Relaxed structures: BeZn4S5

In BeZn4S5, one Zn atom in 20 (site 2 of 2) was replaced by B, Cu or In. All runs used one cell of 50 atoms, in which the atoms and the lattice relaxed.

B substituting for Zn (site 2 of 2) in BeZn4S5 (I-4m2), 1 in 20, relaxed in r2SCAN:
50
Lattice="-3.6787 -7.4269 0 7.3981 -3.7337 0 -1.8597 5.5803 13.2299" pbc="T T T"
S 1.856 -3.722 1.014
S -1.867 -7.459 1.051
S 1.9 -7.411 1.051
S -1.827 -3.727 1.101
S 5.538 -3.716 1.101
Zn 1.879 -9.262 2.477
Zn -1.847 -5.608 2.477
Zn 1.861 -5.558 2.457
Zn 5.555 -5.588 2.495
Zn 1.85 -1.885 2.457
S -3.683 -5.568 3.876
S 0.016 -5.572 3.851
S 3.698 -5.58 3.868
S 0.014 -1.864 3.868
S 3.696 -1.871 3.851
Zn 0.016 -7.435 5.222
Zn -3.668 -3.707 5.259
Zn 0.027 -3.717 5.258
Zn 3.684 -3.726 5.258
Zn -0.018 -0.002 5.259
S 1.856 -7.436 6.63
S 1.855 -0.007 6.63
S -1.819 -3.743 6.658
S 1.856 -3.722 6.703
S -1.868 0.033 6.658
Zn 1.812 -5.618 8.045
Zn -1.843 -1.855 7.98
Zn 1.9 -1.825 8.045
Zn 5.502 -1.834 8.037
Zn 1.888 1.818 8.037
S 0.01 -1.923 9.374
S -3.697 -1.786 9.374
S -0.004 1.859 9.367
S 0.007 -5.846 9.613
S 3.704 -1.597 9.613
Zn -0.015 -3.785 10.746
Zn 0.061 -0.028 10.693
Zn -3.672 0.075 10.746
Zn -0.069 3.746 10.693
B 3.695 -0.008 10.818
S 2.073 -0.003 11.957
S -2.081 3.72 11.957
S -1.889 -3.701 12.09
S 1.856 -3.722 12.101
S -1.797 -0.009 12.09
Be 1.798 -5.561 13.183
Be -1.843 -1.855 13.202
Be 1.914 -1.882 13.183
Be -1.889 1.829 13.172
Be 1.881 1.889 13.172

B substituting for Zn (site 2 of 2) in BeZn4S5 (I-4m2), 1 in 20, relaxed in PBEsol:
50
Lattice="-3.6559 -7.377 0 7.3515 -3.7083 0 -1.8478 5.5427 13.1452" pbc="T T T"
S -1.856 -7.41 1.039
S 1.888 -7.36 1.039
S 1.844 -3.696 1.001
S -1.815 -3.701 1.09
S 5.503 -3.692 1.09
Zn 1.848 -5.52 2.439
Zn 1.84 -1.873 2.439
Zn 1.868 -9.199 2.455
Zn -1.836 -5.571 2.455
Zn 5.52 -5.551 2.475
S -3.66 -5.531 3.849
S 0.014 -5.532 3.824
S 3.674 -5.543 3.842
S 0.014 -1.85 3.842
S 3.674 -1.861 3.824
Zn 0.016 -7.385 5.186
Zn -3.642 -3.684 5.226
Zn 0.028 -3.691 5.226
Zn 3.66 -3.702 5.226
Zn -0.021 -0.001 5.226
S 1.845 -7.386 6.584
S -1.806 -3.72 6.619
S -1.858 0.035 6.619
S 1.842 -0.007 6.584
S 1.844 -3.696 6.664
Zn -1.832 -1.842 7.931
Zn 1.798 -5.583 7.994
Zn 1.89 -1.809 7.994
Zn 5.466 -1.818 7.988
Zn 1.877 1.802 7.988
S 0.011 -1.915 9.315
S -3.675 -1.769 9.315
S -0.004 1.846 9.309
S 0.007 -5.808 9.554
S 3.681 -1.585 9.554
Zn 0.063 -0.031 10.628
Zn -0.071 3.724 10.628
Zn -0.016 -3.761 10.686
Zn -3.647 0.076 10.686
B 3.672 -0.008 10.75
S 2.063 -0.002 11.882
S -2.071 3.695 11.882
S -1.882 -3.675 12.019
S 1.844 -3.696 12.03
S -1.781 -0.009 12.019
Be 1.9 -1.862 13.096
Be -1.832 -1.842 13.121
Be -1.876 1.824 13.084
Be 5.443 1.847 13.096
Be 1.868 1.869 13.084

Cu substituting for Zn (site 2 of 2) in BeZn4S5 (I-4m2), 1 in 20, spin-polarized, relaxed in r2SCAN:
50
Lattice="-3.702 -7.4505 0 7.4066 -3.7266 0 -1.8523 5.5885 13.3474" pbc="T T T"
S -1.854 -7.453 1.113
S 1.856 -7.449 1.113
S -1.848 -3.737 1.132
S 1.852 -3.726 1.113
S 5.552 -3.715 1.132
Zn 1.854 -9.304 2.518
Zn -1.852 -5.598 2.518
Zn 1.85 -5.589 2.507
Zn 5.555 -5.589 2.511
Zn 1.854 -1.863 2.507
S -3.702 -5.588 3.909
S 0.002 -5.591 3.903
S 3.702 -5.589 3.899
S 0.002 -1.862 3.899
S 3.702 -1.861 3.903
Zn 0.001 -7.451 5.291
Zn 3.703 -7.449 5.289
Zn 0 -3.724 5.284
Zn 3.704 -3.728 5.284
Zn 0.001 -0.003 5.289
S 1.852 -7.453 6.68
S -1.85 -3.721 6.677
S 1.852 -3.726 6.672
S -1.852 -0.004 6.677
S 1.852 0.002 6.68
Zn 1.831 -5.586 8.061
Zn -1.851 -1.862 8.066
Zn 1.873 -1.865 8.061
Zn -1.867 1.858 8.062
Zn 1.866 1.867 8.062
S -3.713 -1.866 9.45
S 0.011 -1.859 9.45
S -0.003 -5.611 9.464
S 3.707 -1.841 9.464
S 0 1.863 9.45
Zn -0.005 -3.743 10.809
Zn -3.697 0.018 10.809
Zn 0.045 0 10.829
Cu 3.703 -0.001 10.847
Zn -0.046 3.725 10.829
S -1.87 -3.725 12.216
S 1.852 -3.726 12.22
S -1.832 0 12.216
S 1.912 0.001 12.24
S -1.913 3.725 12.24
Be -1.851 -1.862 13.334
Be 1.868 -1.87 13.343
Be -1.862 1.858 13.344
Be 1.861 1.867 13.344
Be 5.538 1.869 13.343

Cu substituting for Zn (site 2 of 2) in BeZn4S5 (I-4m2), 1 in 20, spin-polarized, relaxed in PBEsol:
50
Lattice="-3.684 -7.3938 0 7.3661 -3.6959 0 -1.841 5.5449 13.2575" pbc="T T T"
S -1.843 -7.395 1.1
S 1.841 -7.392 1.1
S -1.841 -3.704 1.113
S 1.841 -3.697 1.101
S 5.523 -3.689 1.113
Zn 1.841 -9.236 2.494
Zn -1.842 -5.551 2.494
Zn 1.838 -5.545 2.486
Zn 5.524 -5.544 2.488
Zn 1.844 -1.848 2.486
S -3.684 -5.545 3.877
S 0 -5.547 3.875
S 3.681 -5.546 3.871
S 0.001 -1.847 3.871
S 3.682 -1.846 3.875
Zn 0 -3.694 5.249
Zn 3.683 -3.699 5.249
Zn -0.001 -7.393 5.255
Zn 3.682 -7.392 5.252
Zn 0 -0.001 5.252
S 1.842 -7.395 6.635
S -1.841 -3.695 6.633
S 1.841 -3.697 6.63
S -1.842 -0.003 6.633
S 1.841 0.002 6.635
Zn 1.818 -5.543 8.014
Zn -1.842 -1.849 8.016
Zn 1.865 -1.85 8.014
Zn -1.859 1.845 8.017
Zn 1.859 1.851 8.017
S -0.003 -5.586 9.407
S 0.009 -1.85 9.389
S -3.693 -1.847 9.389
S 3.686 -1.807 9.407
S 0 1.848 9.389
Zn -0.004 -3.724 10.742
Zn -3.68 0.027 10.742
Zn 0.044 -0.001 10.768
Cu 3.683 0 10.774
Zn -0.044 3.698 10.768
S -1.855 -3.699 12.139
S 1.841 -3.697 12.142
S -1.828 0.002 12.139
S 1.895 -0.001 12.153
S -1.894 3.697 12.153
Be -1.842 -1.849 13.243
Be 1.851 -1.844 13.246
Be 1.849 1.841 13.248
Be 5.515 1.844 13.246
Be -1.848 1.855 13.248

In substituting for Zn (site 2 of 2) in BeZn4S5 (I-4m2), 1 in 20, spin-polarized, relaxed in r2SCAN:
50
Lattice="-3.7366 -7.5132 0 7.4736 -3.7568 0 -1.8685 5.635 13.409" pbc="T T T"
Be 0 -7.513 0.029
Be -3.711 -7.501 0.056
Be 3.712 -7.525 0.056
Be 0.016 -3.767 0.061
Be 3.721 -3.747 0.061
S -1.852 -7.495 1.169
S 1.852 -7.532 1.169
S -1.873 -3.755 1.151
S 1.868 -3.757 1.192
S 5.61 -3.758 1.151
Zn 1.866 -5.647 2.548
Zn 5.605 -5.635 2.533
Zn 1.871 -1.866 2.548
Zn 1.866 -9.404 2.55
Zn -1.866 -5.623 2.55
S -3.737 -5.635 3.93
S -0.004 -5.647 3.932
S 3.737 -5.635 3.914
S 0 -1.879 3.914
S 3.741 -1.866 3.932
Zn 0 -7.513 5.325
Zn 3.713 -7.502 5.291
Zn -0.021 -3.762 5.282
Zn 3.758 -3.751 5.282
Zn 0.024 -0.011 5.291
S 1.868 -3.757 6.618
S 1.868 -7.521 6.714
S -1.895 -3.72 6.661
S -1.842 -0.037 6.661
S 1.869 0.008 6.714
Zn -1.91 -5.584 8.035
Zn 1.918 -5.597 8.031
Zn 1.819 -1.917 8.031
Zn -1.827 1.828 8.035
Zn -1.868 -1.878 8.097
S 0.006 -5.331 9.301
S 3.731 -2.183 9.301
S -3.739 -1.95 9.492
S 0.003 -1.807 9.492
S 0 1.878 9.489
In 3.737 0 10.739
Zn 0.009 -3.659 10.901
Zn -3.746 -0.098 10.901
Zn -0.036 0.033 10.903
Zn 0.036 3.724 10.903
S -1.846 -3.757 12.311
S 1.868 -3.757 12.307
S -1.891 0 12.311
S 1.738 0.004 12.419
S -1.738 3.752 12.419

In substituting for Zn (site 2 of 2) in BeZn4S5 (I-4m2), 1 in 20, spin-polarized, relaxed in PBEsol:
50
Lattice="-3.7159 -7.464 0 7.4323 -3.7323 0 -1.8582 5.5981 13.3209" pbc="T T T"
Be 0 -7.464 0.026
Be 3.692 -7.48 0.056
Be -3.691 -7.448 0.056
Be 0.015 -3.747 0.06
Be 3.701 -3.717 0.06
S -1.863 -3.731 1.135
S 5.579 -3.733 1.135
S 1.842 -7.483 1.154
S -1.841 -7.445 1.154
S 1.858 -3.732 1.175
Zn 1.855 -9.342 2.53
Zn -1.854 -5.586 2.53
Zn 1.858 -5.61 2.526
Zn 5.574 -5.598 2.512
Zn 1.859 -1.854 2.526
S -3.716 -5.598 3.899
S -0.002 -5.61 3.902
S 3.718 -5.597 3.886
S -0.001 -1.867 3.886
S 3.719 -1.855 3.902
Zn -0.019 -3.738 5.248
Zn 3.736 -3.726 5.248
Zn 0 -7.464 5.286
Zn 3.696 -7.454 5.254
Zn 0.021 -0.01 5.254
S -1.882 -3.698 6.62
S 1.858 -3.732 6.581
S -1.834 -0.034 6.62
S 1.859 -7.47 6.665
S 1.857 0.006 6.665
Zn -1.901 -5.554 7.983
Zn 1.909 -5.564 7.981
Zn -1.858 -1.866 8.044
Zn 1.807 -1.9 7.981
Zn -1.815 1.822 7.983
S 0.005 -5.322 9.252
S 3.711 -2.142 9.252
S -3.718 -1.927 9.431
S 0.002 -1.805 9.431
S 0 1.866 9.427
In 3.716 0 10.693
Zn 0.009 -3.644 10.835
Zn -3.725 -0.088 10.835
Zn -0.037 0.029 10.829
Zn 0.037 3.704 10.829
S -1.837 -3.732 12.234
S 1.858 -3.732 12.232
S -1.879 0 12.234
S 1.722 0.003 12.344
S -1.722 3.729 12.344
